Relaxed crystal structures

GaHfN2 (P63/mmc), relaxed in r2SCAN:
{"group": "P6_3/mmc", "cell": {"a": 3.364, "c": 25.166}, "sites": [["Ga", "4f", "1/3", "2/3", 0.2011], ["Hf", "4e", 0, 0, 0.0899], ["N", "4e", 0, 0, 0.1719], ["N", "4f", "1/3", "2/3", 0.5686]]}

GaHfN2 (P63mc), relaxed in r2SCAN:
{"group": "P6_3mc", "cell": {"a": 3.22, "c": 10.708}, "sites": [["N", "2a", 0, 0, 0], ["Ga", "2a", 0, 0, 0.1747], ["N", "2b", "1/3", "2/3", 0.2548], ["Hf", "2b", "1/3", "2/3", 0.898]]}

ScGaN2 (P63mc), relaxed in r2SCAN:
{"group": "P6_3mc", "cell": {"a": 3.216, "c": 10.485}, "sites": [["N", "2a", 0, 0, 0], ["Ga", "2a", 0, 0, 0.1775], ["N", "2b", "1/3", "2/3", 0.2567], ["Sc", "2b", "1/3", "2/3", 0.9127]]}

GaHfN2 (R-3m), relaxed in r2SCAN:
{"group": "R-3m", "cell": {"a": 3.291, "c": 17.695}, "sites": [["Ga", "3a", 0, 0, 0], ["Hf", "3b", 0, 0, 0.5], ["N", "6c", 0, 0, 0.1049]]}

GaHfN2 (P-3m1), relaxed in r2SCAN:
{"group": "P-3m1", "cell": {"a": 3.431, "c": 10.996}, "sites": [["Ga", "2c", 0, 0, 0.1117], ["N", "2d", "1/3", "2/3", 0.1773], ["Hf", "2d", "1/3", "2/3", 0.3657], ["N", "2d", "1/3", "2/3", 0.5951]]}

GaHfN2 (P3m1), relaxed in r2SCAN:
{"group": "P3m1", "cell": {"a": 3.192, "c": 104.43}, "sites": [["N", "1a", 0, 0, 0], ["Ga", "1a", 0, 0, 0.0186], ["N", "1b", "1/3", "2/3", 0.0247], ["Ga", "1b", "1/3", "2/3", 0.0433], ["N", "1a", 0, 0, 0.0494], ["Ga", "1a", 0, 0, 0.0681], ["N", "1b", "1/3", "2/3", 0.0742], ["Ga", "1b", "1/3", "2/3", 0.0929], ["N", "1a", 0, 0, 0.099], ["Ga", "1a", 0, 0, 0.1177], ["N", "1b", "1/3", "2/3", 0.1238], ["Ga", "1b", "1/3", "2/3", 0.1425], ["N", "1a", 0, 0, 0.1486], ["Ga", "1a", 0, 0, 0.1673], ["N", "1b", "1/3", "2/3", 0.1734], ["Ga", "1b", "1/3", "2/3", 0.1921], ["N", "1a", 0, 0, 0.1982], ["Ga", "1a", 0, 0, 0.2169], ["N", "1b", "1/3", "2/3", 0.223], ["Ga", "1b", "1/3", "2/3", 0.2417], ["N", "1a", 0, 0, 0.2478], ["Ga", "1a", 0, 0, 0.2664], ["N", "1b", "1/3", "2/3", 0.2726], ["Ga", "1b", "1/3", "2/3", 0.2912], ["N", "1a", 0, 0, 0.2974], ["Ga", "1a", 0, 0, 0.316], ["N", "1b", "1/3", "2/3", 0.3222], ["Ga", "1b", "1/3", "2/3", 0.3408], ["N", "1a", 0, 0, 0.347], ["Ga", "1a", 0, 0, 0.3656], ["N", "1b", "1/3", "2/3", 0.3718], ["Ga", "1b", "1/3", "2/3", 0.3904], ["N", "1a", 0, 0, 0.3966], ["Ga", "1a", 0, 0, 0.4153], ["N", "1b", "1/3", "2/3", 0.4215], ["Ga", "1b", "1/3", "2/3", 0.4401], ["N", "1a", 0, 0, 0.4463], ["Ga", "1a", 0, 0, 0.4649], ["N", "1b", "1/3", "2/3", 0.4712], ["Ga", "1b", "1/3", "2/3", 0.4898], ["N", "1c", "2/3", "1/3", 0.4972], ["Hf", "1a", 0, 0, 0.5136], ["N", "1b", "1/3", "2/3", 0.5258], ["Hf", "1c", "2/3", "1/3", 0.5378], ["N", "1a", 0, 0, 0.5507], ["Hf", "1b", "1/3", "2/3", 0.5634], ["N", "1c", "2/3", "1/3", 0.5758], ["Hf", "1a", 0, 0, 0.5882], ["N", "1b", "1/3", "2/3", 0.6008], ["Hf", "1c", "2/3", "1/3", 0.6134], ["N", "1a", 0, 0, 0.6259], ["Hf", "1b", "1/3", "2/3", 0.6384], ["N", "1c", "2/3", "1/3", 0.651], ["Hf", "1a", 0, 0, 0.6635], ["N", "1b", "1/3", "2/3", 0.676], ["Hf", "1c", "2/3", "1/3", 0.6886], ["N", "1a", 0, 0, 0.7011], ["Hf", "1b", "1/3", "2/3", 0.7136], ["N", "1c", "2/3", "1/3", 0.7262], ["Hf", "1a", 0, 0, 0.7387], ["N", "1b", "1/3", "2/3", 0.7512], ["Hf", "1c", "2/3", "1/3", 0.7638], ["N", "1a", 0, 0, 0.7763], ["Hf", "1b", "1/3", "2/3", 0.7888], ["N", "1c", "2/3", "1/3", 0.8014], ["Hf", "1a", 0, 0, 0.8139], ["N", "1b", "1/3", "2/3", 0.8264], ["Hf", "1c", "2/3", "1/3", 0.8389], ["N", "1a", 0, 0, 0.8515], ["Hf", "1b", "1/3", "2/3", 0.864], ["N", "1c", "2/3", "1/3", 0.8765], ["Hf", "1a", 0, 0, 0.889], ["N", "1b", "1/3", "2/3", 0.9016], ["Hf", "1c", "2/3", "1/3", 0.9141], ["N", "1a", 0, 0, 0.9267], ["Hf", "1b", "1/3", "2/3", 0.9392], ["N", "1c", "2/3", "1/3", 0.9517], ["Hf", "1a", 0, 0, 0.9641], ["N", "1b", "1/3", "2/3", 0.9769], ["Hf", "1c", "2/3", "1/3", 0.9899]]}

GaHfN2 (Pm), relaxed in r2SCAN:
{"group": "Pm", "cell": {"a": 5.535, "b": 3.195, "c": 54.453, "beta": 89.44}, "sites": [["N", "1a", 0, 0, 0], ["N", "1b", 0.4994, 0.5, 0], ["Ga", "1a", -0.0033, 0, 0.0356], ["Ga", "1b", 0.4966, 0.5, 0.0356], ["N", "1a", 0.3289, 0, 0.0472], ["N", "1b", 0.8288, 0.5, 0.0471], ["Ga", "1a", 0.3254, 0, 0.0831], ["Ga", "1b", 0.8254, 0.5, 0.083], ["N", "1a", -0.009, 0, 0.0947], ["N", "1b", 0.491, 0.5, 0.0947], ["Ga", "1a", -0.0125, 0, 0.1306], ["Ga", "1b", 0.4875, 0.5, 0.1306], ["N", "1a", 0.3197, 0, 0.1422], ["N", "1b", 0.8197, 0.5, 0.1422], ["Ga", "1a", 0.3163, 0, 0.1781], ["Ga", "1b", 0.8163, 0.5, 0.1781], ["N", "1a", -0.0182, 0, 0.1897], ["N", "1b", 0.4819, 0.5, 0.1897], ["Ga", "1a", -0.0216, 0, 0.2256], ["Ga", "1b", 0.4784, 0.5, 0.2256], ["N", "1a", 0.3106, 0, 0.2372], ["N", "1b", 0.8106, 0.5, 0.2372], ["Ga", "1a", 0.3071, 0, 0.2731], ["Ga", "1b", 0.8071, 0.5, 0.2731], ["N", "1a", -0.0273, 0, 0.2847], ["N", "1b", 0.4727, 0.5, 0.2847], ["Ga", "1a", -0.0308, 0, 0.3206], ["Ga", "1b", 0.4692, 0.5, 0.3206], ["N", "1a", 0.3014, 0, 0.3322], ["N", "1b", 0.8014, 0.5, 0.3322], ["Ga", "1a", 0.2979, 0, 0.3681], ["Ga", "1b", 0.7979, 0.5, 0.3681], ["N", "1a", -0.0365, 0, 0.3797], ["N", "1b", 0.4635, 0.5, 0.3797], ["Ga", "1a", -0.04, 0, 0.4157], ["Ga", "1b", 0.4599, 0.5, 0.4157], ["N", "1a", 0.2921, 0, 0.4271], ["N", "1b", 0.7921, 0.5, 0.4271], ["Ga", "1a", 0.2891, 0, 0.463], ["Ga", "1b", 0.7882, 0.5, 0.463], ["Hf", "1a", -0.0485, 0, 0.5022], ["Hf", "1b", 0.4517, 0.5, 0.502], ["N", "1a", 0.6155, 0, 0.5258], ["N", "1b", 0.1154, 0.5, 0.5258], ["Hf", "1a", 0.2815, 0, 0.5488], ["Hf", "1b", 0.7775, 0.5, 0.5492], ["N", "1a", -0.0614, 0, 0.5735], ["N", "1b", 0.451, 0.5, 0.5741], ["Hf", "1a", 0.6049, 0, 0.601], ["Hf", "1b", 0.1174, 0.5, 0.5972], ["N", "1a", 0.2587, 0, 0.6177], ["N", "1b", 0.7936, 0.5, 0.6211], ["Hf", "1a", -0.0399, 0, 0.6452], ["N", "1a", 0.6638, 0, 0.6721], ["N", "1b", 0.1297, 0.5, 0.6691], ["Hf", "1a", 0.3191, 0, 0.6893], ["Hf", "1b", 0.8064, 0.5, 0.6932], ["N", "1a", -0.0154, 0, 0.7166], ["N", "1b", 0.4717, 0.5, 0.716], ["Hf", "1a", 0.6401, 0, 0.7409], ["Hf", "1b", 0.1454, 0.5, 0.7403], ["N", "1a", 0.3137, 0, 0.765], ["N", "1b", 0.8005, 0.5, 0.7645], ["Hf", "1a", -0.0209, 0, 0.7878], ["Hf", "1b", 0.466, 0.5, 0.7917], ["N", "1a", 0.6567, 0, 0.812], ["N", "1b", 0.121, 0.5, 0.8089], ["Hf", "1b", 0.8243, 0.5, 0.8359], ["N", "1a", -0.0074, 0, 0.86], ["N", "1b", 0.5285, 0.5, 0.8632], ["Hf", "1a", 0.6697, 0, 0.8843], ["Hf", "1b", 0.1833, 0.5, 0.8802], ["N", "1a", 0.3344, 0, 0.9068], ["N", "1b", 0.8491, 0.5, 0.9075], ["Hf", "1a", 0.0087, 0, 0.9313], ["Hf", "1b", 0.5056, 0.5, 0.9316], ["N", "1a", 0.6714, 0, 0.9558], ["N", "1b", 0.1698, 0.5, 0.9557], ["Hf", "1a", 0.3344, 0, 0.9808], ["Hf", "1b", 0.8341, 0.5, 0.9809]]}

Ga5Hf6N10 (P3m1), relaxed in r2SCAN:
{"group": "P3m1", "cell": {"a": 3.198, "c": 28.568}, "sites": [["N", "1a", 0, 0, 0], ["Ga", "1a", 0, 0, 0.0678], ["N", "1b", "1/3", "2/3", 0.0899], ["Ga", "1b", "1/3", "2/3", 0.1583], ["N", "1a", 0, 0, 0.1804], ["Ga", "1a", 0, 0, 0.2488], ["N", "1b", "1/3", "2/3", 0.2709], ["Ga", "1b", "1/3", "2/3", 0.3394], ["N", "1a", 0, 0, 0.3613], ["Ga", "1a", 0, 0, 0.4296], ["Hf", "1c", "2/3", "1/3", 0.504], ["N", "1b", "1/3", "2/3", 0.5494], ["Hf", "1a", 0, 0, 0.5938], ["N", "1c", "2/3", "1/3", 0.6402], ["Hf", "1b", "1/3", "2/3", 0.6873], ["N", "1a", 0, 0, 0.7322], ["Hf", "1c", "2/3", "1/3", 0.7777], ["N", "1b", "1/3", "2/3", 0.8237], ["Hf", "1a", 0, 0, 0.8692], ["N", "1c", "2/3", "1/3", 0.9158], ["Hf", "1b", "1/3", "2/3", 0.9635]]}

GaHfN2 (P2/m), relaxed in r2SCAN:
{"group": "P2/m", "cell": {"a": 5.557, "b": 3.204, "c": 54.39, "beta": 90.6}, "sites": [["Hf", "1a", 0, 0, 0], ["Hf", "1e", 0.5, 0.5, 0], ["N", "2m", 0.344, 0, 0.0239], ["N", "2n", 0.8273, 0.5, 0.0246], ["Hf", "2m", 0.6772, 0, 0.0511], ["Hf", "2n", 0.163, 0.5, 0.047], ["N", "2m", 0.0224, 0, 0.0681], ["N", "2n", 0.4858, 0.5, 0.0713], ["Hf", "2m", 0.3179, 0, 0.0952], ["N", "2m", 0.614, 0, 0.1224], ["N", "2n", 0.1506, 0.5, 0.1193], ["Hf", "2m", -0.041, 0, 0.1394], ["Hf", "2n", 0.4728, 0.5, 0.1435], ["N", "2m", 0.2932, 0, 0.1666], ["N", "2n", 0.808, 0.5, 0.1659], ["Hf", "2m", 0.6369, 0, 0.1907], ["Hf", "2n", 0.134, 0.5, 0.1903], ["N", "2m", -0.0272, 0, 0.2148], ["N", "2n", 0.4711, 0.5, 0.2149], ["Hf", "2m", 0.3084, 0, 0.2397], ["Hf", "2n", 0.8082, 0.5, 0.2397], ["N", "2m", 0.643, 0, 0.259], ["N", "2n", 0.1425, 0.5, 0.259], ["Ga", "2m", 0.6457, 0, 0.2944], ["Ga", "2n", 0.1456, 0.5, 0.2944], ["N", "2m", 0.3137, 0, 0.3062], ["N", "2n", 0.8137, 0.5, 0.3062], ["Ga", "2m", 0.3173, 0, 0.3419], ["Ga", "2n", 0.8172, 0.5, 0.3419], ["N", "2m", 0.6516, 0, 0.3537], ["N", "2n", 0.1517, 0.5, 0.3537], ["Ga", "2m", 0.6554, 0, 0.3895], ["Ga", "2n", 0.1554, 0.5, 0.3895], ["N", "2m", 0.3234, 0, 0.4013], ["N", "2n", 0.8235, 0.5, 0.4013], ["Ga", "2m", 0.3271, 0, 0.4371], ["Ga", "2n", 0.8271, 0.5, 0.4371], ["N", "2m", 0.6615, 0, 0.4488], ["N", "2n", 0.1615, 0.5, 0.4488], ["Ga", "2m", 0.6649, 0, 0.4847], ["Ga", "2n", 0.165, 0.5, 0.4847]]}

GaHfN2 (P3m1), relaxed in r2SCAN:
{"group": "P3m1", "cell": {"a": 3.209, "c": 16.181}, "sites": [["N", "1a", 0, 0, 0], ["Ga", "1a", 0, 0, 0.1202], ["N", "1b", "1/3", "2/3", 0.1588], ["Ga", "1b", "1/3", "2/3", 0.2796], ["N", "1a", 0, 0, 0.3182], ["Ga", "1a", 0, 0, 0.4393], ["N", "1b", "1/3", "2/3", 0.476], ["Hf", "1b", "1/3", "2/3", 0.6062], ["N", "1c", "2/3", "1/3", 0.6931], ["Hf", "1a", 0, 0, 0.7676], ["N", "1b", "1/3", "2/3", 0.8512], ["Hf", "1c", "2/3", "1/3", 0.9361]]}

GaHfN2 (P2/m), relaxed in r2SCAN:
{"group": "P2/m", "cell": {"a": 5.467, "b": 3.222, "c": 7.106, "beta": 103.61}, "sites": [["Hf", "1a", 0, 0, 0], ["Hf", "1e", 0.5, 0.5, 0], ["N", "2m", 0.7113, 0, 0.1661], ["N", "2n", 0.2337, 0.5, 0.1802], ["Ga", "2m", 0.462, 0, 0.3269]]}

GaHfN2 (Cm), relaxed in r2SCAN:
{"group": "Cm", "cell": {"a": 5.538, "b": 9.582, "c": 33.565, "beta": 93.09}, "sites": [["N", "2a", 0, 0, 0], ["N", "4b", -0.0002, 0.3333, 0.0002], ["Ga", "2a", 0.0189, 0, 0.0579], ["Ga", "4b", 0.0187, 0.3333, 0.0577], ["N", "2a", 0.3581, 0, 0.0767], ["N", "4b", 0.3582, 0.3334, 0.0767], ["Ga", "2a", 0.3773, 0, 0.1349], ["Ga", "4b", 0.3773, 0.3333, 0.1349], ["N", "2a", 0.0503, 0, 0.1539], ["N", "4b", 0.0503, 0.3334, 0.1539], ["Ga", "2a", 0.0694, 0, 0.2121], ["Ga", "4b", 0.0692, 0.3334, 0.2121], ["N", "2a", 0.4087, 0, 0.2312], ["N", "4b", 0.4087, 0.3333, 0.2311], ["Ga", "2a", 0.4278, 0, 0.2895], ["Ga", "4b", 0.4278, 0.3333, 0.2893], ["N", "2a", 0.1004, 0, 0.3083], ["N", "4b", 0.1009, 0.3332, 0.3083], ["Ga", "2a", 0.1189, 0, 0.3666], ["Ga", "4b", 0.1201, 0.333, 0.3666], ["N", "2a", 0.4588, 0, 0.3848], ["N", "4b", 0.4591, 0.3333, 0.3855], ["Ga", "2a", 0.4784, 0, 0.4426], ["Ga", "4b", 0.4777, 0.333, 0.4438], ["Hf", "2a", 0.1786, 0, 0.5071], ["Hf", "4b", 0.1587, 0.34, 0.507], ["N", "2a", 0.8567, 0, 0.5416], ["N", "4b", 0.8363, 0.3266, 0.5416], ["Hf", "4b", 0.5217, 0.3327, 0.5803], ["N", "2a", 0.1906, 0, 0.6217], ["N", "4b", 0.2106, 0.3264, 0.6221], ["Hf", "2a", 0.8804, 0, 0.6575], ["Hf", "4b", 0.8827, 0.3395, 0.6579], ["N", "2a", 0.5785, 0, 0.6956], ["N", "4b", 0.5521, 0.3244, 0.6951], ["Hf", "4b", 0.2433, 0.3325, 0.7359], ["N", "2a", 0.9088, 0, 0.7744], ["N", "4b", 0.9321, 0.3259, 0.7753], ["Hf", "2a", 0.6028, 0, 0.8124], ["Hf", "4b", 0.6029, 0.3405, 0.8124], ["N", "2a", 0.2997, 0, 0.8506], ["N", "4b", 0.2736, 0.3249, 0.8498], ["Hf", "4b", 0.9641, 0.3328, 0.8897], ["N", "2a", 0.6193, 0, 0.9296], ["N", "4b", 0.6558, 0.3212, 0.9295], ["Hf", "2a", 0.3205, 0, 0.9692], ["Hf", "4b", 0.3241, 0.3347, 0.9693]]}

GaHfN2 (C2/m), relaxed in r2SCAN:
{"group": "C2/m", "cell": {"a": 68.405, "b": 3.202, "c": 5.594, "beta": 90.43}, "sites": [["Ga", "4i", 0.0174, 0, 0.0756], ["Ga", "4i", 0.0543, 0, 0.6726], ["Ga", "4i", 0.0924, 0, 0.008], ["Ga", "4i", 0.4077, 0, 0.4895], ["Ga", "4i", 0.4449, 0, 0.8294], ["Ga", "4i", 0.4826, 0, 0.5705], ["Hf", "4i", 0.136, 0, 0.6776], ["Hf", "4i", 0.175, 0, 0.024], ["Hf", "4i", 0.2539, 0, 0.7408], ["Hf", "4i", 0.2866, 0, 0.1354], ["Hf", "4i", 0.3225, 0, 0.4894], ["Hf", "4i", 0.3645, 0, 0.8193], ["N", "4i", 0.0461, 0, 0.0024], ["N", "4i", 0.0835, 0, 0.6762], ["N", "4i", 0.121, 0, 0.0102], ["N", "4i", 0.1561, 0, 0.3508], ["N", "4i", 0.1938, 0, 0.7056], ["N", "4i", 0.231, 0, 0.0451], ["N", "4i", 0.2647, 0, 0.3922], ["N", "4i", 0.3092, 0, 0.8305], ["N", "4i", 0.3442, 0, 0.1587], ["N", "4i", 0.379, 0, 0.4898], ["N", "4i", 0.4162, 0, 0.8237], ["N", "4i", 0.454, 0, 0.4955]]}

GaHfN2 (P2/m), relaxed in r2SCAN:
{"group": "P2/m", "cell": {"a": 5.559, "b": 3.197, "c": 55.096, "beta": 88.67}, "sites": [["Hf", "1a", 0, 0, 0], ["Hf", "1e", 0.5, 0.5, 0], ["N", "2m", 0.3357, 0, 0.0236], ["N", "2n", 0.8189, 0.5, 0.0244], ["Hf", "2m", 0.6603, 0, 0.0505], ["Hf", "2n", 0.1476, 0.5, 0.0464], ["N", "2m", -0.0004, 0, 0.0673], ["N", "2n", 0.4618, 0.5, 0.0705], ["Hf", "2m", 0.2856, 0, 0.0941], ["N", "2m", 0.5727, 0, 0.1209], ["N", "2n", 0.1106, 0.5, 0.1178], ["Hf", "2m", -0.088, 0, 0.1377], ["Hf", "2n", 0.4247, 0.5, 0.1418], ["N", "2m", 0.2372, 0, 0.1646], ["N", "2n", 0.7526, 0.5, 0.164], ["Hf", "2m", 0.5732, 0, 0.1883], ["Hf", "2n", 0.0707, 0.5, 0.188], ["N", "2m", -0.0986, 0, 0.2122], ["N", "2n", 0.3997, 0.5, 0.2123], ["Hf", "2m", 0.229, 0, 0.2371], ["Hf", "2n", 0.7287, 0.5, 0.237], ["N", "2m", 0.557, 0, 0.2558], ["N", "2n", 0.0564, 0.5, 0.2558], ["Ga", "2m", 0.5485, 0, 0.2911], ["Ga", "2n", 0.0482, 0.5, 0.2911], ["N", "2m", 0.2129, 0, 0.3023], ["N", "2n", 0.7129, 0.5, 0.3024], ["Ga", "2m", 0.2043, 0, 0.3379], ["Ga", "2n", 0.7046, 0.5, 0.338], ["N", "2m", 0.5345, 0, 0.3492], ["N", "2n", 0.0349, 0.5, 0.3493], ["Ga", "2m", 0.5255, 0, 0.3848], ["Ga", "2n", 0.0279, 0.5, 0.3849], ["N", "2m", 0.1913, 0, 0.3963], ["N", "2n", 0.6914, 0.5, 0.3959], ["Ga", "2m", 0.1823, 0, 0.4323], ["Ga", "2n", 0.6806, 0.5, 0.4313], ["N", "2m", 0.5111, 0, 0.4428], ["N", "2n", 0.0129, 0.5, 0.4429], ["Ga", "2m", 0.577, 0, 0.4783], ["Ga", "2n", -0.0655, 0.5, 0.4783]]}
